Relaxed point defects in BP (P63mc)

Each is one defect in a periodic cell, named by the atoms that it adds and removes. Nearby atoms may have rearranged, and its site needn't be the most stable one. Unless it was free, the lattice is the bulk crystal's, which may come from another functional.

One P vacancy (B36P35, charge -3), relaxed in r2SCAN:
71
Lattice="9.5973 0 0 4.7986 8.3115 0 0 0 10.5282" pbc="T T T"
B 3.197 0.002 0.011
B 6.398 0.002 0.012
B 1.608 2.778 0.019
B 4.795 2.779 0.018
B 7.981 2.781 0.021
B 3.197 5.539 0.016
B 6.396 5.538 0.016
B 9.595 5.542 0.014
B 4.798 8.276 0.003
P 3.19 0.001 1.979
P 6.408 0.003 1.98
P 9.603 0.034 1.967
P 8.045 2.743 1.986
P 11.154 2.742 1.976
P 4.802 2.762 1.982
P 6.41 5.538 1.975
P 9.594 5.531 1.981
P 12.788 5.541 1.98
B 9.604 1.834 2.465
B 3.19 1.858 2.631
B 6.418 1.855 2.636
B 4.802 4.62 2.619
B 8.002 4.601 2.637
B 11.201 4.602 2.632
B 6.392 7.394 2.631
B 9.598 7.392 2.626
B 12.813 7.396 2.63
P 3.148 1.852 4.607
P 6.454 1.865 4.616
P 4.808 4.634 4.608
P 8.002 4.593 4.626
P 11.173 4.593 4.612
P 6.362 7.416 4.621
P 9.599 7.399 4.619
P 12.84 7.436 4.616
B 6.43 5.571 5.249
B 3.185 0.008 5.266
B 6.409 0.012 5.265
B 1.674 2.831 5.333
B 4.799 2.767 5.253
B 7.898 2.85 5.324
B 9.593 5.537 5.268
B 12.787 5.56 5.255
B 4.807 8.218 5.306
P 0.002 0.002 7.182
P 3.198 0.004 7.228
P 6.407 0.007 7.226
P 4.803 2.774 7.222
P 8.001 2.774 7.201
P 11.188 2.769 7.223
P 3.203 5.547 7.22
P 6.395 5.542 7.219
P 9.599 5.538 7.231
B 1.593 0.918 7.887
B 4.798 0.919 7.887
B 8.009 0.925 7.88
B 3.209 3.701 7.896
B 6.399 3.696 7.901
B 9.592 3.69 7.895
B 4.798 6.46 7.893
B 7.989 6.457 7.889
B 11.189 6.463 7.89
P 1.589 0.918 9.878
P 4.795 0.924 9.878
P 8.002 0.92 9.872
P 3.21 3.698 9.871
P 6.381 3.697 9.869
P 9.59 3.688 9.885
P 4.794 6.44 9.859
P 7.992 6.459 9.879
P 11.192 6.459 9.878

One P vacancy (B36P35, charge -2, atomic moments summing to 0.5 μB), relaxed in r2SCAN:
71
Lattice="9.5973 0 0 4.7986 8.3115 0 0 0 10.5282" pbc="T T T"
B 3.197 0.002 0.007
B 6.399 0.003 0.007
B 1.609 2.779 0.024
B 4.8 2.778 0.015
B 7.986 2.781 0.022
B 3.201 5.542 0.015
B 6.395 5.541 0.01
B 9.596 5.542 0.01
B 4.799 8.289 0.008
P 3.192 0.002 1.973
P 6.405 0.003 1.972
P 9.599 0.039 1.972
P 8.042 2.743 1.985
P 11.154 2.742 1.984
P 4.799 2.764 1.979
P 6.403 5.54 1.971
P 9.597 5.532 1.975
P 12.792 5.541 1.977
B 9.601 1.839 2.499
B 3.189 1.855 2.627
B 6.415 1.856 2.627
B 4.803 4.619 2.623
B 8.001 4.604 2.625
B 11.2 4.604 2.627
B 6.391 7.397 2.624
B 9.599 7.391 2.62
B 12.81 7.398 2.624
P 3.162 1.851 4.606
P 6.435 1.854 4.605
P 4.802 4.626 4.61
P 8.005 4.605 4.61
P 11.181 4.596 4.606
P 6.382 7.412 4.612
P 9.6 7.394 4.61
P 12.82 7.426 4.606
B 3.194 0.006 5.267
B 6.404 0.009 5.266
B 1.683 2.828 5.334
B 4.798 2.764 5.258
B 7.894 2.85 5.323
B 9.595 5.539 5.266
B 6.413 5.557 5.253
B 12.787 5.555 5.259
B 4.809 8.197 5.319
P 0.003 0.005 7.213
P 3.197 0.003 7.228
P 6.402 0.003 7.227
P 4.799 2.776 7.224
P 8.001 2.773 7.216
P 11.194 2.771 7.226
P 3.204 5.54 7.222
P 6.396 5.541 7.219
P 9.599 5.537 7.228
B 1.596 0.923 7.891
B 4.796 0.923 7.886
B 7.999 0.925 7.886
B 3.205 3.697 7.903
B 6.39 3.695 7.898
B 9.593 3.69 7.895
B 4.797 6.458 7.891
B 7.995 6.461 7.885
B 11.196 6.463 7.886
P 1.591 0.923 9.88
P 4.795 0.926 9.877
P 8.001 0.923 9.878
P 3.206 3.698 9.879
P 6.389 3.696 9.872
P 9.594 3.689 9.884
P 4.794 6.455 9.866
P 7.994 6.462 9.875
P 11.195 6.462 9.877

One B vacancy (B35P36, charge -3), loosely relaxed in r2SCAN:
71
Lattice="9.5973 0 0 4.7986 8.3115 0 0 0 10.5282" pbc="T T T"
B 4.8 2.777 0.002
P 9.591 0.007 1.867
P 6.391 5.56 1.949
P 4.799 2.774 1.963
P 8.006 2.761 1.953
P 11.188 2.764 1.955
P 9.592 5.541 1.956
P 12.796 5.557 1.954
P 7.985 8.31 1.954
P 11.203 8.306 1.957
B 6.402 1.849 2.619
B 9.6 1.826 2.626
B 3.2 1.852 2.619
B 4.799 4.629 2.617
B 7.988 4.619 2.611
B 11.202 4.62 2.614
B 6.375 7.411 2.62
B 9.595 7.397 2.615
B 12.817 7.406 2.625
P 3.198 1.852 4.61
P 6.401 1.85 4.611
P 9.598 1.852 4.608
P 4.798 4.627 4.609
P 7.994 4.623 4.602
P 11.198 4.624 4.603
P 6.398 7.398 4.604
P 9.596 7.396 4.604
P 12.799 7.395 4.607
B 3.198 0.001 5.277
B 9.595 0.006 5.282
B 4.797 2.775 5.277
B 7.998 2.776 5.281
B 11.192 2.778 5.279
B 6.398 5.548 5.276
B 9.592 5.544 5.268
B 12.789 5.547 5.278
B 11.193 8.31 5.28
P 3.197 0.008 7.238
P 6.403 0.006 7.242
P 1.606 2.759 7.24
P 4.8 2.769 7.245
P 7.992 2.756 7.243
P 3.205 5.538 7.238
P 6.387 5.54 7.236
P 9.594 5.537 7.235
P 4.8 8.307 7.232
B 1.608 0.925 7.904
B 4.799 0.918 7.903
B 7.986 0.919 7.911
B 3.193 3.691 7.902
B 6.4 3.692 7.901
B 9.594 3.683 7.891
B 4.792 6.449 7.901
B 7.989 6.464 7.889
B 11.193 6.461 7.891
P 1.565 0.905 9.889
P 4.802 0.914 9.889
P 8.047 0.874 9.901
P 3.188 3.706 9.888
P 6.407 3.701 9.886
P 9.592 3.673 9.883
P 4.782 6.538 9.887
P 7.978 6.473 9.881
P 11.195 6.467 9.882
B 3.196 0.027 10.515
B 6.402 0.024 10.517
B 7.983 2.738 10.514
B 1.617 2.761 10.515
B 3.222 5.545 10.516
B 9.587 5.539 10.519
B 6.358 5.554 10.508

One B vacancy (B35P36, charge -2, atomic moments summing to 0.6 μB), loosely relaxed in r2SCAN:
71
Lattice="9.5973 0 0 4.7986 8.3115 0 0 0 10.5282" pbc="T T T"
B 6.423 0.014 0.001
B 4.795 2.773 0.006
B 11.18 2.755 0.001
B 7.966 8.31 0.003
P 9.586 0.005 1.912
P 4.796 2.771 1.966
P 8.003 2.765 1.96
P 11.182 2.76 1.966
P 9.594 5.542 1.96
P 6.392 5.554 1.957
P 12.799 5.554 1.96
P 7.978 8.306 1.965
P 11.206 8.308 1.964
B 3.196 1.849 2.619
B 9.593 1.83 2.639
B 6.401 1.851 2.62
B 4.8 4.624 2.62
B 7.992 4.621 2.614
B 11.202 4.619 2.613
B 6.375 7.402 2.633
B 9.596 7.397 2.613
B 12.813 7.401 2.636
P 3.195 1.851 4.61
P 6.401 1.851 4.611
P 9.594 1.853 4.616
P 4.799 4.626 4.61
P 7.997 4.624 4.602
P 11.198 4.623 4.602
P 6.396 7.392 4.613
P 9.597 7.395 4.603
P 12.795 7.392 4.616
B 3.197 0 5.275
B 6.393 0.001 5.28
B 9.593 0.004 5.281
B 4.795 2.774 5.272
B 7.996 2.78 5.277
B 11.19 2.777 5.276
B 6.401 5.543 5.274
B 9.595 5.546 5.267
B 12.79 5.543 5.278
P 3.199 0 7.233
P 6.401 0.007 7.24
P 1.6 2.769 7.233
P 4.799 2.77 7.238
P 7.992 2.767 7.234
P 3.207 5.537 7.236
P 6.393 5.535 7.23
P 9.599 5.542 7.232
P 14.39 8.303 7.228
B 1.602 0.925 7.882
B 4.796 0.921 7.897
B 7.987 0.933 7.898
B 3.194 3.689 7.898
B 6.396 3.69 7.898
B 9.592 3.692 7.889
B 4.802 6.443 7.893
B 7.992 6.46 7.888
B 11.199 6.464 7.89
P 1.572 0.919 9.844
P 4.797 0.921 9.879
P 8.045 0.936 9.875
P 3.19 3.696 9.881
P 6.4 3.697 9.882
P 9.585 3.694 9.879
P 4.824 6.502 9.868
P 7.985 6.458 9.878
P 11.208 6.471 9.879
B 7.978 2.766 10.521
B 6.375 5.534 10.517
B 9.6 5.55 10.526
B 3.223 5.552 10.525

One interstitial P atom (B36P37, charge +1), loosely relaxed in r2SCAN:
73
Lattice="9.5973 0 0 4.7986 8.3115 0 0 0 10.5282" pbc="T T T"
B 0.037 0.003 0.026
B 4.784 2.78 0.002
B 11.183 2.781 0.002
B 9.595 5.547 0.009
B 12.789 5.554 0.003
P 3.309 0.004 1.916
P 7.933 2.801 1.94
P 6.38 5.468 1.917
P 6.4 0.018 1.951
P 9.452 0.066 2.021
P 4.772 2.777 1.96
P 11.17 2.779 1.961
P 9.594 5.542 1.968
P 12.779 5.544 1.96
B 3.177 1.844 2.62
B 6.37 1.865 2.625
B 9.507 1.957 2.637
B 4.774 4.625 2.624
B 7.986 4.61 2.62
B 11.191 4.623 2.625
B 6.753 7.18 2.636
B 9.657 7.393 2.621
B 12.736 7.382 2.637
P 1.102 0.246 3.833
P 7.004 6.965 4.495
P 3.151 1.842 4.6
P 6.353 1.872 4.616
P 4.768 4.622 4.604
P 7.985 4.598 4.621
P 11.2 4.638 4.612
P 9.691 7.409 4.613
P 12.74 7.415 4.6
P 9.436 2.031 4.663
B 9.393 0.159 5.224
B 6.415 0.027 5.284
B 4.747 2.778 5.27
B 7.883 2.834 5.326
B 11.148 2.805 5.285
B 6.367 5.429 5.324
B 9.601 5.551 5.274
B 12.79 5.569 5.274
B 8.139 8.308 5.299
P 0.018 0.012 7.181
P 6.409 0.008 7.237
P 4.778 2.779 7.226
P 11.183 2.785 7.237
P 9.599 5.545 7.231
P 12.792 5.553 7.232
P 8.016 8.304 7.241
P 7.97 2.789 7.259
P 6.391 5.533 7.258
B 1.605 0.926 7.865
B 4.806 0.933 7.881
B 8.011 0.925 7.882
B 3.184 3.703 7.886
B 6.368 3.691 7.903
B 9.58 3.701 7.892
B 4.793 6.481 7.872
B 7.996 6.456 7.886
B 11.192 6.471 7.887
P 1.614 0.929 9.87
P 4.812 0.936 9.857
P 8.01 0.927 9.884
P 3.185 3.704 9.873
P 6.376 3.689 9.864
P 9.583 3.702 9.874
P 4.793 6.473 9.876
P 7.998 6.46 9.868
P 11.19 6.472 9.873
B 3.226 0.004 10.502
B 6.406 0.011 10.525
B 7.981 2.785 10.52
B 6.393 5.536 10.506

One interstitial P atom (B36P37, charge +3), loosely relaxed in r2SCAN:
73
Lattice="9.5973 0 0 4.7986 8.3115 0 0 0 10.5282" pbc="T T T"
B 9.604 5.545 0.005
B 12.795 5.547 0.007
B 11.202 8.308 0.008
P 4.846 2.794 1.946
P 7.955 2.788 1.949
P 11.203 2.883 1.898
P 6.397 5.487 1.939
P 8.102 8.254 1.902
P 14.312 8.254 1.9
P 3.206 5.541 1.962
P 9.598 5.536 1.959
P 11.206 8.31 1.963
B 6.404 1.837 2.643
B 3.247 1.868 2.632
B 9.55 1.881 2.627
B 4.794 4.622 2.642
B 8.012 4.623 2.643
B 6.412 7.337 2.622
B 11.206 4.667 2.661
B 9.647 7.37 2.654
B 12.77 7.371 2.655
P 1.586 0.924 3.254
P 6.401 1.846 4.626
P 4.801 4.62 4.624
P 8.006 4.623 4.624
P 11.204 4.639 4.632
P 9.62 7.383 4.626
P 12.79 7.384 4.627
P 3.252 1.878 4.686
P 9.554 1.883 4.696
P 6.407 7.331 4.687
B 6.402 0.003 5.286
B 4.845 2.794 5.301
B 7.95 2.795 5.306
B 11.202 2.803 5.296
B 3.207 5.543 5.285
B 6.395 5.494 5.298
B 9.597 5.543 5.286
B 8.026 8.298 5.295
B 14.376 8.3 5.294
P 3.202 5.541 7.24
P 9.604 5.54 7.24
P 11.203 8.305 7.241
P 1.605 2.774 7.255
P 4.81 2.772 7.255
P 7.996 2.771 7.255
P 6.402 5.533 7.253
P 4.802 8.307 7.255
P 8.01 8.307 7.255
B 1.604 0.92 7.882
B 4.808 0.92 7.889
B 7.995 0.92 7.886
B 3.205 3.695 7.885
B 6.401 3.692 7.903
B 9.595 3.694 7.886
B 4.799 6.456 7.887
B 8.001 6.455 7.887
B 11.198 6.46 7.891
P 1.604 0.923 9.866
P 4.812 0.924 9.87
P 7.99 0.924 9.87
P 3.209 3.703 9.868
P 6.4 3.69 9.875
P 9.589 3.702 9.867
P 4.797 6.453 9.87
P 8.001 6.451 9.868
P 11.198 6.463 9.873
B 0.006 0.002 10.492
B 3.205 0 10.493
B 1.603 2.775 10.49
B 4.801 2.771 10.526
B 8.001 2.77 10.527
B 6.4 5.542 10.524

One interstitial P atom (B36P37, charge -1), loosely relaxed in r2SCAN:
73
Lattice="9.5973 0 0 4.7986 8.3115 0 0 0 10.5282" pbc="T T T"
B 7.992 2.764 0.018
B 3.197 5.522 0.025
B 6.406 5.535 0.01
B 9.595 5.533 0.043
B 4.79 8.295 0.047
B 8.003 8.298 0.017
B 11.194 8.297 0.019
P 4.915 2.803 1.804
P 1.624 2.752 1.929
P 3.234 0.005 1.97
P 8.022 2.757 1.974
P 3.209 5.512 1.995
P 9.61 5.524 2
P 6.43 5.553 1.966
P 4.808 8.295 2.014
P 11.207 8.293 1.982
B 3.354 1.908 2.345
B 6.431 1.841 2.605
B 4.845 4.623 2.615
B 8.009 4.608 2.638
B 9.607 7.38 2.65
B 12.802 7.365 2.647
B 9.622 1.838 2.66
B 11.208 4.578 2.652
B 6.43 7.396 2.663
P 3.529 2.691 4.05
P 6.391 1.839 4.593
P 11.201 4.519 4.639
P 7.989 4.602 4.627
P 4.87 4.655 4.622
P 6.353 7.31 4.644
P 12.743 7.34 4.629
P 9.553 7.381 4.637
P 2.277 1.322 4.702
P 9.444 1.823 4.65
B 7.912 2.744 5.274
B 4.937 2.832 5.255
B 3.195 5.489 5.279
B 6.404 5.531 5.292
B 9.59 5.514 5.285
B 11.152 8.3 5.274
B 14.32 8.261 5.298
B 7.926 8.135 5.408
B 10.883 2.754 5.47
P 4.753 2.739 7.195
P 7.956 2.749 7.229
P 6.384 5.519 7.238
P 9.572 5.517 7.246
P 12.777 5.51 7.235
P 11.17 8.289 7.234
P 11.1 2.75 7.334
P 7.965 8.251 7.304
P 14.357 8.278 7.254
B 1.557 0.882 7.935
B 4.768 0.891 7.879
B 7.964 0.901 7.904
B 3.151 3.663 7.876
B 6.367 3.671 7.861
B 9.53 3.688 7.947
B 4.774 6.429 7.906
B 7.979 6.419 7.94
B 11.173 6.436 7.895
P 6.426 3.701 9.82
P 1.582 0.897 9.907
P 4.803 0.916 9.863
P 7.991 0.909 9.894
P 3.201 3.68 9.86
P 9.571 3.693 9.902
P 4.792 6.447 9.895
P 7.999 6.448 9.899
P 11.191 6.445 9.888
B 4.86 2.795 10.43
B 11.18 2.766 10.518

One interstitial P atom (B36P37, charge +2, atomic moments summing to 0.5 μB), loosely relaxed in r2SCAN:
73
Lattice="9.5973 0 0 4.7986 8.3115 0 0 0 10.5282" pbc="T T T"
B 4.806 2.774 0.003
B 7.998 2.771 0.005
B 6.4 5.541 0.002
B 9.601 5.544 0.009
B 12.798 5.546 0.011
B 11.2 8.31 0.012
P 11.206 2.891 1.897
P 6.396 5.49 1.949
P 8.108 8.259 1.904
P 14.302 8.253 1.906
P 4.852 2.796 1.954
P 7.954 2.786 1.957
P 3.206 5.543 1.966
P 9.599 5.539 1.964
P 11.206 8.308 1.967
B 6.405 1.839 2.643
B 3.254 1.877 2.614
B 9.556 1.888 2.614
B 4.798 4.623 2.642
B 8.01 4.622 2.642
B 11.21 4.667 2.644
B 6.415 7.331 2.618
B 9.649 7.373 2.645
B 12.762 7.367 2.644
P 1.591 0.92 3.191
P 6.402 1.849 4.628
P 4.804 4.619 4.627
P 8.003 4.621 4.626
P 11.204 4.634 4.626
P 9.616 7.385 4.625
P 12.789 7.384 4.625
P 3.244 1.872 4.675
P 9.562 1.874 4.685
P 6.404 7.338 4.68
B 6.401 0.002 5.285
B 4.838 2.791 5.3
B 7.962 2.786 5.303
B 11.201 2.797 5.297
B 3.204 5.542 5.284
B 6.395 5.505 5.3
B 9.598 5.541 5.283
B 8.023 8.298 5.298
B 14.376 8.298 5.297
P 3.202 5.54 7.24
P 9.604 5.539 7.24
P 11.202 8.306 7.241
P 1.605 2.774 7.254
P 4.811 2.772 7.252
P 7.996 2.769 7.252
P 6.401 5.532 7.251
P 4.799 8.306 7.255
P 8.009 8.306 7.254
B 1.602 0.919 7.892
B 4.807 0.921 7.892
B 7.995 0.92 7.892
B 3.206 3.694 7.89
B 6.401 3.692 7.905
B 9.593 3.693 7.889
B 4.799 6.455 7.892
B 7.999 6.454 7.891
B 11.198 6.459 7.895
P 1.602 0.924 9.88
P 4.811 0.926 9.874
P 7.989 0.924 9.874
P 3.211 3.702 9.87
P 6.402 3.692 9.876
P 9.588 3.7 9.87
P 4.796 6.453 9.873
P 8 6.453 9.871
P 11.197 6.463 9.879
B 3.21 -0.001 10.5
B 11.202 2.783 10.497
B 4.798 8.31 10.502

One interstitial B atom (B37P36, charge +1), loosely relaxed in r2SCAN:
73
Lattice="9.5973 0 0 4.7986 8.3115 0 0 0 10.5282" pbc="T T T"
B 0.02 0.014 0.012
B 3.215 0.008 0.001
B 1.613 2.781 0.001
B 4.811 2.778 0.01
B 8.013 2.767 0.009
B 9.599 5.542 0.008
B 12.796 5.545 -0.001
B 6.403 5.554 0.008
B 11.2 8.311 -0.001
P 3.232 0.018 1.958
P 8 2.741 1.974
P 1.636 2.783 1.959
P 4.818 2.777 1.969
P 6.382 5.544 1.969
P 9.595 5.534 1.965
P 12.776 5.513 1.954
P 14.27 8.226 2.001
P 11.165 8.299 1.956
B 6.406 1.831 2.626
B 3.225 1.858 2.624
B 4.792 4.627 2.625
B 7.999 4.614 2.626
B 11.195 4.611 2.623
B 12.689 7.326 2.628
B 6.471 7.425 2.643
B 9.595 7.384 2.623
B 9.674 1.884 2.654
B 0.678 0.389 3.628
P 6.396 1.837 4.612
P 3.215 1.857 4.609
P 9.648 1.96 4.635
P 4.79 4.627 4.61
P 8.001 4.623 4.609
P 11.204 4.628 4.611
P 12.71 7.345 4.598
P 6.529 7.386 4.622
P 9.609 7.392 4.61
B 14.315 8.278 5.165
B 3.254 0.023 5.291
B 1.642 2.804 5.294
B 4.81 2.779 5.271
B 7.97 2.764 5.285
B 6.377 5.533 5.281
B 9.598 5.544 5.274
B 12.782 5.53 5.28
B 11.176 8.307 5.283
P 0.024 0.01 7.185
P 3.224 0.006 7.245
P 1.619 2.783 7.245
P 4.812 2.775 7.232
P 8.007 2.771 7.241
P 3.201 5.544 7.235
P 6.407 5.546 7.241
P 9.602 5.541 7.233
P 11.204 8.306 7.235
B 1.614 0.928 7.876
B 4.814 0.93 7.893
B 8.011 0.915 7.867
B 3.214 3.699 7.892
B 6.406 3.695 7.892
B 9.605 3.694 7.891
B 4.801 6.475 7.87
B 8.005 6.467 7.891
B 11.196 6.46 7.89
P 1.613 0.93 9.878
P 4.809 0.931 9.872
P 8.005 0.919 9.874
P 3.212 3.697 9.872
P 6.407 3.697 9.884
P 9.604 3.694 9.878
P 4.8 6.471 9.876
P 8.003 6.468 9.878
P 11.194 6.462 9.873

One interstitial B atom (B37P36, charge +2, atomic moments summing to 0.5 μB), loosely relaxed in r2SCAN:
73
Lattice="9.5973 0 0 4.7986 8.3115 0 0 0 10.5282" pbc="T T T"
B 4.809 2.777 0.006
B 8.017 2.769 0.008
B 9.601 5.544 0.007
B 6.405 5.557 0.008
P 14.279 8.236 1.932
P 3.219 0.022 1.95
P 1.634 2.773 1.951
P 4.814 2.775 1.962
P 7.99 2.752 1.972
P 3.183 5.51 1.952
P 6.383 5.534 1.97
P 9.595 5.536 1.962
P 11.166 8.305 1.953
B 6.403 1.835 2.627
B 3.223 1.857 2.623
B 9.65 1.864 2.644
B 4.793 4.621 2.627
B 8.004 4.618 2.628
B 11.191 4.61 2.625
B 12.714 7.339 2.621
B 6.439 7.416 2.636
B 9.589 7.383 2.623
B 0.661 0.382 3.621
P 6.39 1.84 4.609
P 3.212 1.856 4.611
P 4.788 4.614 4.609
P 8.011 4.627 4.608
P 11.203 4.633 4.611
P 9.613 7.389 4.61
P 12.748 7.361 4.6
P 9.618 1.964 4.666
P 6.512 7.353 4.659
B 14.361 8.297 5.216
B 3.248 0.02 5.296
B 6.392 0.002 5.28
B 1.638 2.803 5.297
B 4.805 2.774 5.278
B 7.95 2.779 5.291
B 3.198 5.535 5.281
B 6.379 5.501 5.289
B 9.603 5.547 5.28
P 0.027 0.012 7.219
P 3.226 0.004 7.249
P 1.618 2.786 7.249
P 4.809 2.773 7.237
P 8.008 2.774 7.247
P 3.203 5.544 7.236
P 6.409 5.544 7.249
P 9.607 5.544 7.238
P 11.205 8.307 7.235
B 1.621 0.932 7.874
B 4.815 0.929 7.892
B 8.007 0.92 7.868
B 3.215 3.699 7.892
B 6.404 3.694 7.894
B 9.605 3.697 7.891
B 4.803 6.47 7.871
B 8.007 6.465 7.891
B 11.201 6.463 7.89
P 1.622 0.936 9.866
P 4.809 0.93 9.872
P 7.998 0.926 9.869
P 3.21 3.698 9.872
P 6.406 3.697 9.887
P 9.605 3.699 9.877
P 4.801 6.463 9.871
P 8.005 6.467 9.877
P 11.195 6.463 9.872
B 0.024 0.016 10.489
B 3.213 0.005 10.524
B 1.61 2.781 10.525
B 12.796 5.545 10.526
B 11.2 8.31 10.526

P in place of one B atom (B35P37, charge +2), loosely relaxed in r2SCAN:
72
Lattice="9.5973 0 0 4.7986 8.3115 0 0 0 10.5282" pbc="T T T"
B 3.204 0.001 0.002
B 6.395 0.002 0.002
B 4.796 2.77 0.001
B 6.4 5.546 -0.001
B 12.791 5.545 0.002
B 9.597 5.551 0.002
P 1.735 2.849 1.905
P 7.857 2.863 1.905
P 4.808 8.137 1.906
P 6.4 0 1.957
P 4.797 2.773 1.961
P 3.202 5.534 1.961
P 6.392 5.535 1.959
P 9.6 5.553 1.957
P 8.009 8.307 1.956
B 3.226 1.836 2.633
B 6.377 1.843 2.634
P 9.593 1.842 2.635
B 4.8 4.617 2.63
B 11.199 4.648 2.635
B 8.005 4.655 2.638
B 6.433 7.374 2.638
B 9.607 7.395 2.629
B 12.78 7.371 2.635
P 3.207 1.847 4.618
P 6.394 1.85 4.619
P 4.8 4.62 4.614
P 8 4.632 4.621
P 11.199 4.629 4.619
P 6.409 7.386 4.622
P 9.602 7.394 4.613
P 12.794 7.387 4.62
P 9.598 1.85 4.8
B 3.203 0.001 5.273
B 6.397 0.002 5.273
B 1.624 2.788 5.293
B 4.797 2.776 5.273
B 7.969 2.791 5.294
B 3.201 5.54 5.274
B 6.393 5.54 5.274
B 9.597 5.548 5.273
B 4.8 8.28 5.294
P 4.798 2.767 7.229
P 6.401 5.541 7.231
P 9.599 5.544 7.232
P 12.794 5.54 7.231
P 8.002 8.309 7.232
P 11.197 8.31 7.232
P 1.607 2.774 7.253
P 7.991 2.775 7.253
P 4.801 8.3 7.255
B 1.602 0.918 7.885
B 4.797 0.92 7.884
B 7.994 0.919 7.886
B 3.204 3.695 7.881
B 6.386 3.696 7.88
B 9.594 3.697 7.884
B 4.796 6.45 7.882
B 7.995 6.462 7.884
B 11.195 6.463 7.884
P 1.607 0.917 9.869
P 4.796 0.922 9.868
P 7.987 0.919 9.871
P 3.206 3.7 9.86
P 6.381 3.701 9.858
P 9.594 3.708 9.867
P 4.794 6.449 9.86
P 7.995 6.466 9.868
P 11.193 6.467 9.869
B 7.992 2.78 10.496
B 11.198 2.776 10.497
B 4.8 8.307 10.498

P in place of one B atom (B35P37, charge +1, atomic moments summing to 0.3 μB), loosely relaxed in r2SCAN:
72
Lattice="9.5973 0 0 4.7986 8.3115 0 0 0 10.5282" pbc="T T T"
B 4.796 2.772 0.003
B 6.397 5.545 0.003
B 9.597 5.54 0.008
B 12.793 5.544 0.005
B 8.004 8.31 0.007
B 11.191 8.31 0.007
P 7.799 2.846 1.915
P 1.818 2.853 1.911
P 4.801 8.173 1.916
P 4.796 2.767 1.965
P 3.202 5.54 1.966
P 6.39 5.541 1.963
P 9.602 5.528 1.965
P 8.013 8.306 1.963
P 11.191 8.308 1.963
B 3.251 1.833 2.635
B 6.358 1.843 2.631
P 9.574 1.891 2.593
B 4.8 4.618 2.627
B 7.992 4.642 2.632
B 11.214 4.641 2.631
B 6.423 7.386 2.633
B 9.605 7.378 2.625
B 12.788 7.384 2.631
P 3.211 1.85 4.612
P 6.393 1.855 4.61
P 4.8 4.621 4.611
P 7.997 4.63 4.616
P 11.203 4.626 4.614
P 6.406 7.394 4.618
P 9.603 7.391 4.61
P 12.799 7.395 4.613
P 9.595 1.857 4.754
B 3.204 0.002 5.271
B 6.398 0.005 5.269
B 1.625 2.783 5.282
B 4.798 2.774 5.272
B 7.97 2.787 5.285
B 3.202 5.545 5.271
B 6.392 5.544 5.272
B 9.599 5.543 5.272
B 4.799 8.295 5.29
P 1.607 2.771 7.248
P 4.797 2.767 7.228
P 7.991 2.773 7.247
P 3.198 5.54 7.229
P 6.399 5.54 7.23
P 9.598 5.538 7.234
P 8.001 8.307 7.233
P 11.196 8.308 7.232
P 4.8 8.304 7.252
B 1.602 0.917 7.891
B 4.797 0.919 7.887
B 7.992 0.919 7.89
B 3.205 3.694 7.882
B 6.385 3.694 7.881
B 9.594 3.689 7.893
B 4.795 6.451 7.885
B 7.995 6.458 7.888
B 11.194 6.46 7.887
P 1.607 0.918 9.878
P 4.797 0.922 9.874
P 7.986 0.919 9.877
P 3.207 3.698 9.862
P 6.38 3.699 9.86
P 9.595 3.691 9.885
P 4.793 6.452 9.863
P 7.996 6.46 9.875
P 11.193 6.462 9.875
B 1.616 2.777 10.509
B 7.981 2.78 10.506
B 4.8 8.311 10.505

B in place of one P atom (B37P35, charge -1, atomic moments summing to 0.6 μB), loosely relaxed in r2SCAN:
72
Lattice="9.5973 0 0 4.7986 8.3115 0 0 0 10.5282" pbc="T T T"
B 3.199 0.004 0.009
B 6.403 0.005 0.008
B 9.599 0.005 0.024
B 4.8 2.774 0.009
B 8.003 2.771 0.026
B 11.193 2.77 0.028
B 3.201 5.544 0.009
B 6.397 5.543 0.008
B 9.599 5.543 0.01
P 6.405 0 1.969
P 9.603 0.026 1.99
P 4.801 2.769 1.973
P 8.027 2.757 1.994
P 11.173 2.755 1.997
P 3.2 5.54 1.972
P 6.404 5.541 1.971
P 9.598 5.538 1.971
P 7.997 8.309 1.969
B 3.198 1.846 2.627
B 6.409 1.848 2.628
B 4.803 4.619 2.625
B 8.001 4.614 2.629
B 11.197 4.614 2.627
B 6.399 7.389 2.628
B 9.603 7.39 2.623
B 12.804 7.392 2.627
B 9.597 1.84 2.769
P 3.162 1.841 4.606
B 9.548 1.809 4.571
P 6.441 1.85 4.607
P 4.801 4.622 4.612
P 8.007 4.596 4.613
P 11.177 4.596 4.608
P 6.379 7.41 4.612
P 9.602 7.394 4.608
P 12.821 7.421 4.608
B 9.62 0.142 5.229
B 8.134 2.734 5.238
B 3.199 0.001 5.268
B 6.409 0.008 5.267
B 11.117 2.737 5.254
B 4.808 2.774 5.27
B 9.597 5.548 5.269
B 6.408 5.551 5.265
B 12.799 5.553 5.268
P 3.198 0.001 7.228
P 6.406 0.004 7.228
P 9.599 0.015 7.195
P 4.8 2.769 7.228
P 8.012 2.764 7.2
P 11.179 2.76 7.207
P 3.201 5.542 7.227
P 6.398 5.54 7.226
P 9.599 5.538 7.229
B 1.594 0.921 7.89
B 4.799 0.919 7.886
B 8.004 0.926 7.887
B 3.192 3.689 7.883
B 6.407 3.689 7.883
B 9.593 3.691 7.893
B 4.798 6.475 7.881
B 7.996 6.463 7.887
B 11.195 6.465 7.887
P 1.594 0.925 9.878
P 4.798 0.924 9.875
P 8.002 0.926 9.876
P 3.192 3.692 9.877
P 6.402 3.692 9.876
P 9.596 3.691 9.88
P 4.797 6.471 9.874
P 7.996 6.464 9.876
P 11.196 6.466 9.875
